Relaxed crystal structures

Ba5Nb2O9(O2) (C2/c), relaxed in HSE06:
{"group": "C2/c", "cell": {"a": 6.094, "b": 10.472, "c": 18.295, "beta": 91.85}, "sites": [["Ba", "4e", 0, 0.1609, 0.25], ["Ba", "8f", 0.0038, 0.4991, 0.3612], ["Ba", "8f", 0.0118, 0.1642, 0.4758], ["Nb", "8f", 0.0086, 0.1674, 0.6698], ["O", "4e", 0, 0.6864, 0.25], ["O", "8f", 0.0333, 0.0075, 0.6237], ["O", "8f", 0.1031, 0.4636, 0.5012], ["O", "8f", 0.1998, 0.2433, 0.8946], ["O", "8f", 0.2173, 0.0968, 0.759], ["O", "8f", 0.2375, 0.2572, 0.3703]]}

MgNb2O6 (Pbcn), relaxed in HSE06:
{"group": "Pbcn", "cell": {"a": 14.198, "b": 5.71, "c": 5.018}, "sites": [["Mg", "4c", 0, 0.1661, 0.25], ["Nb", "8d", 0.1601, 0.3174, 0.7453], ["O", "8d", 0.0795, 0.1176, 0.5916], ["O", "8d", 0.0967, 0.3953, 0.0683], ["O", "8d", 0.2443, 0.3737, 0.4175]]}

CaNb2O4 (Pbcm), relaxed in HSE06:
{"group": "Pbcm", "cell": {"a": 5.036, "b": 11.881, "c": 5.82}, "sites": [["Ca", "4d", 0.1929, 0.0038, 0.25], ["Nb", "4c", 0.344, 0.25, 0], ["Nb", "4d", 0.1594, 0.7465, 0.25], ["O", "4d", 0.4859, 0.8558, 0.25], ["O", "4d", 0.494, 0.641, 0.25], ["O", "8e", 0.0077, 0.1386, 0.5041]]}

CaNb2O4 (Pbcn), relaxed in HSE06:
{"group": "Pbcn", "cell": {"a": 11.842, "b": 5.82, "c": 5.066}, "sites": [["Ca", "4c", 0, 0.1902, 0.25], ["Nb", "8d", 0.2491, 0.1257, 0.5985], ["O", "8d", 0.137, 0.1193, 0.9319], ["O", "8d", 0.1443, 0.6216, 0.9316]]}

Nb2O2(Se2O5)(SeO3)2 (Pc), relaxed in HSE06:
{"group": "Pc", "cell": {"a": 11.494, "b": 6.827, "c": 7.625, "beta": 108.65}, "sites": [["Nb", "2a", 0, 0.0091, 0], ["Nb", "2a", 0.3462, 0.4895, 0.8742], ["Se", "2a", 0.013, 0.4343, 0.732], ["Se", "2a", 0.3325, 0.067, 0.1436], ["Se", "2a", 0.657, 0.4888, 0.4239], ["Se", "2a", 0.6763, 0.0722, 0.7757], ["O", "2a", 0.0035, 0.0773, 0.2246], ["O", "2a", 0.0114, 0.2776, 0.5564], ["O", "2a", 0.166, 0.4738, 0.8214], ["O", "2a", 0.1813, 0.0212, 0.0497], ["O", "2a", 0.3299, 0.2242, 0.3161], ["O", "2a", 0.3501, 0.422, 0.6527], ["O", "2a", 0.3548, 0.2173, 0.9803], ["O", "2a", 0.5249, 0.4807, 0.4878], ["O", "2a", 0.5919, 0.0965, 0.3229], ["O", "2a", 0.673, 0.2466, 0.9513], ["O", "2a", 0.7603, 0.4239, 0.6147], ["O", "2a", 0.8228, 0.0101, 0.3899], ["O", "2a", 0.9932, 0.2842, 0.8966]]}
